Relaxed structures from a DFT study of the aqueous cleavage of the In-O bond of [In(OH)3-OSi(OH)3]⁻ (a cluster model of a silicate of In) by HF2⁻; 3 further explicit waters

They can include metastable forms and fragments. Learned potentials proposed many of the starting structures.

The reactants' complex (2 F, 13 H, 1 In, 10 O and 1 Si atoms, charge -2, singlet), relaxed in B3LYP-D4 in a continuum of water:
27
pbc="F F F"
O -0.876 -0.575 2.402
Si -1.799 -0.004 1.169
O -2.527 -1.212 0.339
O -3.081 0.793 1.835
O -0.929 0.981 0.216
In 0.491 0.611 -1.237
O -0.371 0.522 -3.096
O 2.153 1.779 -0.937
O 1.078 -1.388 -0.642
F -0.942 -2.849 -0.858
F 1.561 -1.191 1.815
O 0.38 2.786 1.919
O 2.711 1.202 1.684
O -1.486 -1.989 -3.331
H 0.078 -0.808 2.203
H -1.936 -1.878 -0.122
H -2.884 1.551 2.404
H 0.3 0.686 -3.777
H 2.812 1.595 -1.624
H 0.293 -2.037 -0.736
H 1.325 -1.37 0.348
H -0.141 2.234 1.294
H 1.233 2.301 1.968
H 2.637 1.4 0.718
H 2.314 0.299 1.774
H -1.091 -1.085 -3.298
H -1.306 -2.355 -2.432

The products' complex (2 F, 13 H, 1 In, 10 O and 1 Si atoms, charge -2, singlet), relaxed in B3LYP-D4 in a continuum of water:
27
pbc="F F F"
O -1.054 1.826 -1.055
Si 0.571 1.854 -1.048
O 0.964 3.151 -1.978
O 1.243 0.52 -1.709
O 1.142 2.034 0.485
In -0.816 -1.863 0.396
O -1.378 -3.526 1.502
O -2.152 -0.303 -0.063
O 1.169 -1.583 -0.241
F -1.246 -2.778 -1.501
F -0.404 -0.83 2.273
O -0.738 1.778 2.385
O 2.205 -0.097 2.112
O -0.492 -1.056 -3.401
H -1.501 0.994 -0.671
H 1.902 3.366 -2.087
H 1.254 -0.326 -1.123
H -1.631 -4.235 0.892
H -2.752 -0.623 -0.753
H 0.455 2.059 1.207
H 1.718 -1.323 0.52
H -0.678 0.787 2.398
H -0.448 2.061 3.265
H 2.059 0.658 1.508
H 1.288 -0.388 2.314
H -0.783 -1.706 -2.716
H 0.105 -0.453 -2.914

An intermediate (2 F, 13 H, 1 In, 10 O and 1 Si atoms, charge -2, singlet), relaxed in B3LYP-D4 in a continuum of water:
27
pbc="F F F"
O 2.709 2.003 0.594
Si 1.29 1.608 -0.168
O 1.54 1.658 -1.791
O 0.303 2.829 0.326
O 0.722 0.162 0.266
In -0.347 -1.279 -1.031
O -1.945 0.131 -1.209
O 0.696 -0.592 -2.78
O -1.38 -2.063 0.918
F 1.082 -2.793 -0.582
F -1.487 -2.752 -2.029
O -0.902 0.13 2.395
O -2.236 1.895 0.649
O 2.393 -1.663 1.448
H 3.5 1.524 0.306
H 1.258 0.802 -2.263
H -0.652 2.588 0.437
H -2.752 -0.324 -1.487
H 1.438 -1.183 -2.974
H -0.192 0.198 1.698
H -1.301 -1.334 1.595
H -0.893 -2.817 1.287
H -1.567 0.766 2.063
H -2.204 1.198 -0.097
H -3.01 2.45 0.475
H 1.887 -0.857 1.191
H 2.051 -2.283 0.763

An intermediate (2 F, 13 H, 1 In, 10 O and 1 Si atoms, charge -2, singlet), relaxed in B3LYP-D4 in a continuum of water:
27
pbc="F F F"
O -1.285 -1.161 1.682
Si 0.098 -0.365 2.102
O 1.33 -1.442 2.315
O -0.278 0.237 3.594
O 0.524 0.769 1.056
In -0.119 1.695 -0.682
O 1.349 1.595 -2.167
O -2.128 2.254 -0.799
O -0.911 -0.212 -1.719
F 0.487 3.62 -0.064
F -0.798 -2.411 -0.501
O -3.404 0.552 0.91
O 2.866 -0.55 -1.815
O 1.819 -2.488 -0.148
H -1.177 -1.717 0.854
H 1.644 -1.844 1.462
H 0.308 0.92 3.951
H 1.905 2.386 -2.112
H -2.212 3.17 -0.492
H -1.849 -0.087 -1.93
H -0.861 -1.103 -1.233
H -2.686 -0.049 1.2
H -2.957 1.19 0.295
H 2.294 0.265 -1.959
H 3.012 -0.913 -2.701
H 2.179 -1.789 -0.747
H 0.849 -2.523 -0.352

An intermediate (2 F, 13 H, 1 In, 10 O and 1 Si atoms, charge -2, singlet), relaxed in B3LYP-D4 in a continuum of water:
27
pbc="F F F"
O 0.717 3.775 0.087
Si 1.121 2.204 -0.188
O 2.501 2.018 0.659
O 1.234 1.931 -1.78
O -0.026 1.148 0.375
In -0.558 -1.06 -0.604
O -0.038 -0.147 -2.474
O 1.48 -1.601 -0.259
O -1.037 -1.691 1.377
F -1.136 -2.908 -1.515
F -2.527 -0.236 -0.795
O -0.004 0.164 2.836
O 2.59 -0.395 1.791
O -3.607 -2.196 -2.267
H 0.046 4.168 -0.49
H 2.634 1.122 1.087
H 0.725 1.097 -2.13
H -0.849 0.106 -2.94
H 1.999 -1.386 -1.048
H -0.044 0.962 1.357
H -2 -1.738 1.47
H -0.48 -0.615 2.378
H -0.573 0.455 3.563
H 1.827 -0.25 2.385
H 2.186 -0.895 1.009
H -3.427 -1.367 -1.766
H -2.754 -2.665 -2.118
